Relaxed structures from a DFT study of CH3I adsorbed on Si-terminated C49-TiSi2(021) (axes a < c < b)

They can include metastable forms and reference structures, such as a clean host or a free molecule. Learned potentials proposed many of the starting structures, and made any amorphous part.

A slab (CH3ISi60Ti30), relaxed in rev-vdW-DF2 with the first 50 atoms held:
95
Lattice="11.7086 0 0 -1.6479 11.592 0 0 0 25" pbc="T T F"
Si 1.822 2.099 6
Si 10.859 4.418 6
Si 8.188 6.736 6
Si 5.517 9.055 6
Si 2.845 11.373 6
Si 8.806 2.053 6.371
Si 6.135 4.371 6.371
Si 3.464 6.689 6.371
Si 0.793 9.008 6.371
Si 9.83 11.326 6.371
Ti 7.108 0.096 7.026
Ti 4.437 2.414 7.026
Ti 1.766 4.732 7.026
Ti -0.906 7.051 7.026
Ti 8.132 9.369 7.026
Ti 11.299 2.226 7.299
Ti 8.627 4.544 7.299
Ti 5.956 6.863 7.299
Ti 3.285 9.181 7.299
Ti 0.614 11.499 7.299
Si 9.6 0.269 7.954
Si 6.929 2.587 7.954
Si 4.258 4.906 7.954
Si 1.586 7.224 7.954
Si -1.085 9.543 7.954
Si 4.876 0.222 8.325
Si 2.205 2.541 8.325
Si -0.466 4.859 8.325
Si 8.571 7.177 8.325
Si 5.9 9.496 8.325
Si 0.732 0.844 9.162
Si 9.77 3.162 9.162
Si 7.098 5.481 9.162
Si 4.427 7.799 9.162
Si 1.756 10.117 9.162
Si 7.717 0.797 9.533
Si 5.045 3.115 9.533
Si 2.374 5.434 9.533
Si -0.297 7.752 9.533
Si 8.74 10.07 9.533
Ti 3.347 1.158 10.188
Ti 0.676 3.477 10.188
Ti 9.713 5.795 10.188
Ti 7.042 8.114 10.188
Ti 4.371 10.432 10.188
Ti 10.209 0.97 10.46
Ti 7.538 3.289 10.46
Ti 4.866 5.607 10.46
Ti 2.195 7.926 10.46
Ti -0.476 10.244 10.46
Si 5.845 1.338 11.135
Si 0.502 5.975 11.135
Si 9.537 8.291 11.134
Si 6.866 10.609 11.134
Si 3.176 3.659 11.164
Si 1.136 1.309 11.506
Si 10.185 3.641 11.505
Si 7.503 5.953 11.509
Si 4.837 8.266 11.509
Si 2.172 10.596 11.505
Si 8.713 1.946 12.319
Si 6.022 4.26 12.333
Si 3.37 6.561 12.333
Si 0.7 8.9 12.319
Si 9.728 11.209 12.32
Si 3.938 1.821 12.831
Si 1.249 4.155 12.831
Si 10.291 6.464 12.81
Si 7.618 8.778 12.809
Si 4.951 11.098 12.81
Ti 11.232 2.17 13.322
Ti 8.591 4.489 13.316
Ti 5.906 6.805 13.342
Ti 3.235 9.137 13.316
Ti 0.567 11.426 13.322
Ti 6.472 2.049 13.615
Ti 1.118 6.696 13.615
Ti 10.155 9 13.611
Ti 7.481 11.321 13.611
Ti 3.782 4.357 13.745
Si 2.01 2.316 14.26
Si 4.811 0.118 14.376
Si -0.561 4.779 14.375
Si 8.488 7.082 14.366
Si 5.817 9.4 14.366
Si 8.891 2.147 14.635
Si 6.281 4.487 14.632
Si 3.558 6.85 14.632
Si 0.874 9.105 14.635
Si 9.902 11.41 14.635
I 3.29 3.788 16.574
H 5.534 4.973 17.626
H 4.173 6.172 17.611
C 4.48 5.153 17.862
H 4.233 4.885 18.893

A slab (CH3ISi60Ti30), relaxed in rev-vdW-DF2 with the first 50 atoms held:
95
Lattice="11.7086 0 0 -1.6479 11.592 0 0 0 25" pbc="T T F"
Si 1.822 2.099 6
Si 10.859 4.418 6
Si 8.188 6.736 6
Si 5.517 9.055 6
Si 2.845 11.373 6
Si 8.806 2.053 6.371
Si 6.135 4.371 6.371
Si 3.464 6.689 6.371
Si 0.793 9.008 6.371
Si 9.83 11.326 6.371
Ti 7.108 0.096 7.026
Ti 4.437 2.414 7.026
Ti 1.766 4.732 7.026
Ti -0.906 7.051 7.026
Ti 8.132 9.369 7.026
Ti 11.299 2.226 7.299
Ti 8.627 4.544 7.299
Ti 5.956 6.863 7.299
Ti 3.285 9.181 7.299
Ti 0.614 11.499 7.299
Si 9.6 0.269 7.954
Si 6.929 2.587 7.954
Si 4.258 4.906 7.954
Si 1.586 7.224 7.954
Si -1.085 9.543 7.954
Si 4.876 0.222 8.325
Si 2.205 2.541 8.325
Si -0.466 4.859 8.325
Si 8.571 7.177 8.325
Si 5.9 9.496 8.325
Si 0.732 0.844 9.162
Si 9.77 3.162 9.162
Si 7.098 5.481 9.162
Si 4.427 7.799 9.162
Si 1.756 10.117 9.162
Si 7.717 0.797 9.533
Si 5.045 3.115 9.533
Si 2.374 5.434 9.533
Si -0.297 7.752 9.533
Si 8.74 10.07 9.533
Ti 3.347 1.158 10.188
Ti 0.676 3.477 10.188
Ti 9.713 5.795 10.188
Ti 7.042 8.114 10.188
Ti 4.371 10.432 10.188
Ti 10.209 0.97 10.46
Ti 7.538 3.289 10.46
Ti 4.866 5.607 10.46
Ti 2.195 7.926 10.46
Ti -0.476 10.244 10.46
Si 5.843 1.341 11.132
Si 3.171 3.654 11.133
Si 0.501 5.972 11.133
Si 9.542 8.293 11.129
Si 6.867 10.612 11.16
Si 1.138 1.316 11.51
Si 10.18 3.627 11.511
Si 7.512 5.958 11.502
Si 4.835 8.27 11.514
Si 2.168 10.596 11.507
Si 8.709 1.923 12.337
Si 6.042 4.264 12.322
Si 3.363 6.574 12.321
Si 0.699 8.902 12.322
Si 9.719 11.215 12.328
Si 3.923 1.827 12.809
Si 1.251 4.141 12.808
Si 10.296 6.461 12.809
Si 7.648 8.772 12.813
Si 4.936 11.123 12.823
Ti 11.252 2.164 13.347
Ti 8.578 4.506 13.316
Ti 5.913 6.79 13.327
Ti 3.221 9.128 13.331
Ti 0.57 11.445 13.322
Ti 6.46 2.061 13.615
Ti 3.787 4.362 13.61
Ti 1.115 6.685 13.61
Ti 10.164 9.007 13.614
Ti 7.469 11.307 13.696
Si 5.731 9.283 14.209
Si 4.777 0.143 14.374
Si 2.122 2.446 14.364
Si -0.547 4.765 14.367
Si 8.501 7.075 14.365
Si 8.923 2.238 14.638
Si 6.214 4.468 14.639
Si 3.531 6.765 14.638
Si 0.874 9.102 14.64
Si 9.948 11.432 14.634
I 6.875 11.327 16.641
H 8.243 9.014 16.954
H 6.503 8.737 17.378
C 7.376 9.383 17.51
H 7.603 9.568 18.564

A slab (CH3ISi60Ti30), relaxed in rev-vdW-DF2 with the first 50 atoms held:
95
Lattice="11.7086 0 0 -1.6479 11.592 0 0 0 25" pbc="T T F"
Si 1.822 2.099 6
Si 10.859 4.418 6
Si 8.188 6.736 6
Si 5.517 9.055 6
Si 2.845 11.373 6
Si 8.806 2.053 6.371
Si 6.135 4.371 6.371
Si 3.464 6.689 6.371
Si 0.793 9.008 6.371
Si 9.83 11.326 6.371
Ti 7.108 0.096 7.026
Ti 4.437 2.414 7.026
Ti 1.766 4.732 7.026
Ti -0.906 7.051 7.026
Ti 8.132 9.369 7.026
Ti 11.299 2.226 7.299
Ti 8.627 4.544 7.299
Ti 5.956 6.863 7.299
Ti 3.285 9.181 7.299
Ti 0.614 11.499 7.299
Si 9.6 0.269 7.954
Si 6.929 2.587 7.954
Si 4.258 4.906 7.954
Si 1.586 7.224 7.954
Si -1.085 9.543 7.954
Si 4.876 0.222 8.325
Si 2.205 2.541 8.325
Si -0.466 4.859 8.325
Si 8.571 7.177 8.325
Si 5.9 9.496 8.325
Si 0.732 0.844 9.162
Si 9.77 3.162 9.162
Si 7.098 5.481 9.162
Si 4.427 7.799 9.162
Si 1.756 10.117 9.162
Si 7.717 0.797 9.533
Si 5.045 3.115 9.533
Si 2.374 5.434 9.533
Si -0.297 7.752 9.533
Si 8.74 10.07 9.533
Ti 3.347 1.158 10.188
Ti 0.676 3.477 10.188
Ti 9.713 5.795 10.188
Ti 7.042 8.114 10.188
Ti 4.371 10.432 10.188
Ti 10.209 0.97 10.46
Ti 7.538 3.289 10.46
Ti 4.866 5.607 10.46
Ti 2.195 7.926 10.46
Ti -0.476 10.244 10.46
Si 5.854 1.331 11.124
Si 3.164 3.66 11.136
Si 0.507 5.966 11.136
Si 9.531 8.301 11.124
Si 6.866 10.609 11.137
Si 1.138 1.332 11.527
Si 10.196 3.633 11.527
Si 7.518 5.96 11.515
Si 4.841 8.276 11.516
Si 2.172 10.6 11.515
Si 8.719 1.944 12.323
Si 6.05 4.268 12.329
Si 3.37 6.582 12.323
Si 0.703 8.908 12.329
Si 9.735 11.225 12.326
Si 3.955 1.827 12.759
Si 10.289 6.49 12.759
Si 7.616 8.777 12.813
Si 4.947 11.094 12.813
Si 1.246 4.134 12.871
Ti 8.592 4.492 13.345
Ti 5.909 6.804 13.337
Ti 3.233 9.126 13.337
Ti 0.568 11.457 13.345
Ti 11.249 2.168 13.412
Ti 6.46 2.046 13.602
Ti 3.798 4.364 13.611
Ti 1.115 6.693 13.612
Ti 10.154 9.001 13.6
Ti 7.479 11.316 13.613
Si -0.62 4.858 14.35
Si 4.781 0.139 14.356
Si 2.224 2.389 14.35
Si 8.502 7.072 14.356
Si 5.812 9.393 14.364
Si 8.852 2.145 14.641
Si 6.222 4.463 14.646
Si 3.546 6.783 14.637
Si 0.871 9.107 14.646
Si 9.918 11.382 14.643
H 1.764 4.34 16.834
I -0.161 2.469 16.925
C 1.07 4.108 17.648
H 0.396 4.94 17.864
H 1.586 3.743 18.54

A slab (CH3ISi60Ti30), relaxed in rev-vdW-DF2 with the first 50 atoms held:
95
Lattice="11.7086 0 0 -1.6479 11.592 0 0 0 25" pbc="T T F"
Si 1.822 2.099 6
Si 10.859 4.418 6
Si 8.188 6.736 6
Si 5.517 9.055 6
Si 2.845 11.373 6
Si 8.806 2.053 6.371
Si 6.135 4.371 6.371
Si 3.464 6.689 6.371
Si 0.793 9.008 6.371
Si 9.83 11.326 6.371
Ti 7.108 0.096 7.026
Ti 4.437 2.414 7.026
Ti 1.766 4.732 7.026
Ti -0.906 7.051 7.026
Ti 8.132 9.369 7.026
Ti 11.299 2.226 7.299
Ti 8.627 4.544 7.299
Ti 5.956 6.863 7.299
Ti 3.285 9.181 7.299
Ti 0.614 11.499 7.299
Si 9.6 0.269 7.954
Si 6.929 2.587 7.954
Si 4.258 4.906 7.954
Si 1.586 7.224 7.954
Si -1.085 9.543 7.954
Si 4.876 0.222 8.325
Si 2.205 2.541 8.325
Si -0.466 4.859 8.325
Si 8.571 7.177 8.325
Si 5.9 9.496 8.325
Si 0.732 0.844 9.162
Si 9.77 3.162 9.162
Si 7.098 5.481 9.162
Si 4.427 7.799 9.162
Si 1.756 10.117 9.162
Si 7.717 0.797 9.533
Si 5.045 3.115 9.533
Si 2.374 5.434 9.533
Si -0.297 7.752 9.533
Si 8.74 10.07 9.533
Ti 3.347 1.158 10.188
Ti 0.676 3.477 10.188
Ti 9.713 5.795 10.188
Ti 7.042 8.114 10.188
Ti 4.371 10.432 10.188
Ti 10.209 0.97 10.46
Ti 7.538 3.289 10.46
Ti 4.866 5.607 10.46
Ti 2.195 7.926 10.46
Ti -0.476 10.244 10.46
Si 5.848 1.336 11.132
Si 0.501 5.978 11.129
Si 9.536 8.292 11.133
Si 6.867 10.608 11.133
Si 3.174 3.655 11.16
Si 1.141 1.314 11.514
Si 10.184 3.639 11.502
Si 7.501 5.952 11.511
Si 4.838 8.267 11.51
Si 2.171 10.593 11.506
Si 8.714 1.945 12.321
Si 6.021 4.256 12.337
Si 3.369 6.564 12.328
Si 0.701 8.9 12.322
Si 9.73 11.21 12.321
Si 3.951 1.815 12.823
Si 1.242 4.17 12.813
Si 10.29 6.465 12.809
Si 7.619 8.777 12.808
Si 4.951 11.097 12.809
Ti 11.233 2.173 13.327
Ti 8.596 4.489 13.316
Ti 5.902 6.807 13.348
Ti 3.237 9.131 13.322
Ti 0.57 11.429 13.331
Ti 6.474 2.049 13.615
Ti 1.121 6.694 13.614
Ti 10.156 8.999 13.609
Ti 7.48 11.318 13.609
Ti 3.777 4.349 13.697
Si 2.018 2.344 14.209
Si 4.812 0.113 14.374
Si -0.556 4.775 14.367
Si 8.49 7.085 14.367
Si 5.818 9.401 14.364
Si 8.891 2.144 14.639
Si 6.302 4.511 14.638
Si 3.553 6.822 14.633
Si 0.875 9.102 14.64
Si 9.896 11.403 14.638
I 3.874 3.773 16.643
H 1.481 4.958 17.08
H 1.291 3.163 17.223
C 1.884 4.037 17.51
H 2.029 4.107 18.592

A slab (CH3ISi60Ti30), relaxed in rev-vdW-DF2 with the first 50 atoms held:
95
Lattice="11.7086 0 0 -1.6479 11.592 0 0 0 25" pbc="T T F"
Si 1.822 2.099 6
Si 10.859 4.418 6
Si 8.188 6.736 6
Si 5.517 9.055 6
Si 2.845 11.373 6
Si 8.806 2.053 6.371
Si 6.135 4.371 6.371
Si 3.464 6.689 6.371
Si 0.793 9.008 6.371
Si 9.83 11.326 6.371
Ti 7.108 0.096 7.026
Ti 4.437 2.414 7.026
Ti 1.766 4.732 7.026
Ti -0.906 7.051 7.026
Ti 8.132 9.369 7.026
Ti 11.299 2.226 7.299
Ti 8.627 4.544 7.299
Ti 5.956 6.863 7.299
Ti 3.285 9.181 7.299
Ti 0.614 11.499 7.299
Si 9.6 0.269 7.954
Si 6.929 2.587 7.954
Si 4.258 4.906 7.954
Si 1.586 7.224 7.954
Si -1.085 9.543 7.954
Si 4.876 0.222 8.325
Si 2.205 2.541 8.325
Si -0.466 4.859 8.325
Si 8.571 7.177 8.325
Si 5.9 9.496 8.325
Si 0.732 0.844 9.162
Si 9.77 3.162 9.162
Si 7.098 5.481 9.162
Si 4.427 7.799 9.162
Si 1.756 10.117 9.162
Si 7.717 0.797 9.533
Si 5.045 3.115 9.533
Si 2.374 5.434 9.533
Si -0.297 7.752 9.533
Si 8.74 10.07 9.533
Ti 3.347 1.158 10.188
Ti 0.676 3.477 10.188
Ti 9.713 5.795 10.188
Ti 7.042 8.114 10.188
Ti 4.371 10.432 10.188
Ti 10.209 0.97 10.46
Ti 7.538 3.289 10.46
Ti 4.866 5.607 10.46
Ti 2.195 7.926 10.46
Ti -0.476 10.244 10.46
Si 5.834 1.349 11.12
Si 3.17 3.654 11.135
Si 0.514 5.965 11.12
Si 9.527 8.297 11.138
Si 6.874 10.603 11.137
Si 1.147 1.322 11.515
Si 10.185 3.647 11.515
Si 7.501 5.973 11.533
Si 4.855 8.264 11.53
Si 2.177 10.597 11.515
Si 8.717 1.956 12.329
Si 6.039 4.269 12.318
Si 3.375 6.578 12.319
Si 0.708 8.906 12.327
Si 9.738 11.22 12.321
Si 10.334 6.463 12.74
Si 3.92 1.82 12.811
Si 1.25 4.138 12.811
Si 4.939 11.133 12.754
Si 7.616 8.768 12.876
Ti 11.249 2.172 13.335
Ti 3.248 9.125 13.342
Ti 0.567 11.442 13.336
Ti 8.583 4.508 13.351
Ti 5.906 6.804 13.448
Ti 6.46 2.042 13.598
Ti 3.78 4.359 13.608
Ti 1.116 6.684 13.601
Ti 10.169 9.005 13.613
Ti 7.487 11.336 13.607
Si 8.625 7.018 14.349
Si 5.745 9.514 14.332
Si 4.802 0.118 14.356
Si 2.112 2.437 14.362
Si -0.564 4.78 14.354
Si 8.883 2.155 14.646
Si 6.204 4.412 14.628
Si 3.495 6.763 14.637
Si 0.88 9.1 14.643
Si 9.911 11.42 14.634
I 6.307 7.518 16.647
H 7.86 5.363 17.199
C 6.995 5.746 17.749
H 6.166 5.033 17.773
H 7.265 6.102 18.747
